Relaxed point defects in LaCoSb2 (P4/nmm)

Each is one defect in a periodic cell, named by the atoms that it adds and removes. Nearby atoms may have rearranged, and its site needn't be the most stable one. Unless it was free, the lattice is the bulk crystal's, which may come from another functional.

One La vacancy (Co16La15Sb32, net moment 0.9 μB), relaxed in r2SCAN:
63
Lattice="4.4419 4.4419 -10.108 0 0 -20.2161 -8.8327 8.8327 0" pbc="T T T"
Sb -3.293 7.745 -25.273
Sb -5.505 9.956 -25.273
Sb -1.082 9.956 -25.273
Sb -3.293 12.167 -25.273
La -5.524 7.725 -22.676
La -1.094 3.322 -22.63
La 3.321 3.342 -22.634
La -1.075 7.738 -22.634
Sb -3.293 9.956 -21.616
Sb -3.304 5.541 -21.522
Sb 1.123 5.54 -21.465
Sb -7.709 9.946 -21.522
Co -3.267 7.787 -20.256
Co -1.124 9.93 -20.256
Co -5.463 9.982 -20.256
Co -3.319 12.125 -20.256
Co -1.058 1.078 -20.211
Co 1.163 3.296 -20.192
Co -3.339 3.358 -20.211
Co -5.488 5.499 -20.2
Co 3.367 5.5 -20.192
Co -1.12 5.579 -20.192
Co -7.75 7.761 -20.2
Co 1.084 7.783 -20.192
Sb -5.491 7.758 -18.958
Sb -1.093 3.323 -18.945
Sb -1.114 7.777 -18.88
Sb -5.472 12.135 -18.88
La 1.123 5.54 -17.782
La -3.306 5.557 -17.793
La -7.692 9.943 -17.793
Sb -1.102 1.116 -15.161
Sb -3.301 3.314 -15.161
Sb -3.298 7.78 -15.192
Sb -5.47 9.951 -15.192
Sb -1.117 9.961 -15.192
Sb -3.289 12.132 -15.192
Sb 1.102 3.329 -15.148
Sb -1.087 5.518 -15.148
La -5.504 7.745 -12.568
La -1.101 3.315 -12.522
La -1.092 7.755 -12.521
La -5.494 12.157 -12.521
Sb -3.32 5.525 -11.414
Sb 1.123 5.54 -11.358
Sb -7.725 9.93 -11.414
Sb -3.293 9.956 -11.352
Co 1.143 3.279 -10.103
Co -1.137 5.56 -10.103
Co -3.278 7.709 -10.092
Co -5.54 9.971 -10.092
Sb -1.102 3.314 -8.837
Sb -5.537 7.712 -8.85
Sb -1.087 7.749 -8.792
Sb -5.5 12.163 -8.792
La -3.336 5.527 -7.685
La 1.123 5.54 -7.668
La -7.722 9.913 -7.685
La -3.293 9.956 -7.685
Sb 1.105 3.323 -5.053
Sb -1.093 5.522 -5.053
Sb -1.108 1.119 -5.04
Sb -3.297 3.308 -5.04

One Co vacancy (Co15La16Sb32, net moment 1.3 μB), relaxed in r2SCAN:
63
Lattice="4.4419 4.4419 -10.108 0 0 -20.2161 -8.8327 8.8327 0" pbc="T T T"
Sb 1.119 3.319 -25.262
Sb -1.087 5.527 -25.264
Sb -3.301 7.745 -25.263
La -1.088 3.303 -22.639
La 3.333 3.331 -22.625
La -5.511 7.741 -22.644
La -1.085 7.758 -22.624
Sb -3.301 5.516 -21.538
Sb 1.125 5.553 -21.486
Sb -7.66 9.952 -21.43
Sb -3.322 9.951 -21.415
Co -1.052 1.067 -20.225
Co 1.108 3.334 -20.216
Co -5.486 5.5 -20.209
Co 3.375 5.494 -20.207
Co -1.123 5.564 -20.216
Co -3.249 7.691 -20.216
Co -1.058 9.928 -20.223
Sb -5.509 7.764 -19.017
Sb -5.51 12.102 -19.002
Sb -1.111 3.317 -18.947
Sb -1.074 7.743 -18.894
La 1.11 1.109 -17.807
La -3.317 5.527 -17.808
La 1.139 5.53 -17.793
La -3.299 9.953 -17.788
Sb -1.095 1.095 -15.162
Sb -3.306 3.306 -15.162
Sb 1.123 3.323 -15.17
Sb -5.519 5.519 -15.162
Sb -1.085 5.529 -15.168
Sb -7.721 7.721 -15.162
Sb -3.303 7.743 -15.169
Sb -5.504 9.946 -15.164
La -1.094 3.32 -12.553
La 3.346 3.346 -12.518
La -5.516 7.718 -12.542
La -1.081 7.746 -12.522
Sb 1.118 1.123 -11.447
Sb -3.302 5.527 -11.417
Sb 1.124 5.537 -11.369
Sb -3.295 9.944 -11.379
Co -3.337 3.349 -10.103
Co 1.152 3.29 -10.108
Co -1.12 5.562 -10.108
Co -3.267 7.709 -10.108
Co -7.731 7.789 -10.115
Co 1.093 7.779 -10.113
Co -5.537 9.979 -10.108
Co -3.347 12.173 -10.101
Sb -1.095 3.318 -8.848
Sb 3.319 3.324 -8.769
Sb -5.503 7.737 -8.837
Sb -1.085 7.744 -8.799
La 1.096 1.096 -7.698
La -3.304 5.523 -7.694
La 1.121 5.536 -7.663
La -3.276 9.958 -7.674
Sb -1.108 1.108 -5.054
Sb -3.304 3.304 -5.054
Sb -5.532 5.532 -5.054
Sb -7.725 7.725 -5.054
Sb -5.504 9.946 -5.052

One Sb vacancy (Co16La16Sb31), relaxed in r2SCAN:
63
Lattice="4.4419 4.4419 -10.108 0 0 -20.2161 -8.8327 8.8327 0" pbc="T T T"
Sb 1.123 7.742 -25.271
La -5.521 7.739 -22.658
La -1.097 3.318 -22.642
La -1.086 7.75 -22.616
La -5.495 12.16 -22.632
Sb -3.314 5.531 -21.526
Sb 1.13 5.537 -21.473
Sb -7.716 9.945 -21.521
Sb -3.299 9.954 -21.468
Co 1.153 3.293 -20.206
Co -1.123 5.565 -20.223
Co -3.273 7.712 -20.201
Co -5.542 9.98 -20.187
Sb -1.1 3.32 -18.955
Sb -5.518 7.742 -18.932
Sb -1.082 7.746 -18.902
Sb -5.498 12.157 -18.878
La 1.069 1.109 -17.807
La -3.305 5.535 -17.794
La 1.124 5.532 -17.768
La -3.248 9.958 -17.778
Sb -1.098 1.11 -15.161
Sb 1.127 3.315 -15.162
Sb -5.523 5.535 -15.166
Sb -1.085 5.527 -15.162
Sb 3.331 5.539 -15.163
Sb -7.722 7.734 -15.162
Sb -3.317 7.759 -15.162
Sb -1.094 9.965 -15.158
Sb -3.292 12.164 -15.162
La -1.09 3.318 -12.556
La 3.332 3.373 -12.518
La -5.516 7.69 -12.546
La -1.093 7.746 -12.53
Sb -3.304 5.524 -11.422
Sb 1.121 5.541 -11.369
Sb -7.716 9.94 -11.446
Sb -3.301 9.96 -11.392
Co -1.061 1.061 -10.108
Co -3.342 3.342 -10.108
Co 1.149 3.289 -10.119
Co -5.493 5.493 -10.108
Co -1.123 5.565 -10.101
Co -3.27 7.715 -10.123
Co -7.763 7.763 -10.108
Co -5.538 9.984 -10.137
Sb -1.095 3.311 -8.851
Sb -5.512 7.741 -8.856
Sb -1.089 7.755 -8.799
Sb -5.503 12.158 -8.803
La -3.308 5.528 -7.708
La 1.124 5.538 -7.682
La -7.718 9.937 -7.692
La -3.297 9.963 -7.666
Sb -3.3 3.319 -5.053
Sb 1.103 3.339 -5.054
Sb -1.088 5.53 -5.054
Sb -3.291 7.733 -5.054
Sb -5.505 9.947 -5.054
Co -1.072 1.072 0
Co -3.345 3.345 0
Co -5.5 5.5 0
Co -7.756 7.756 0
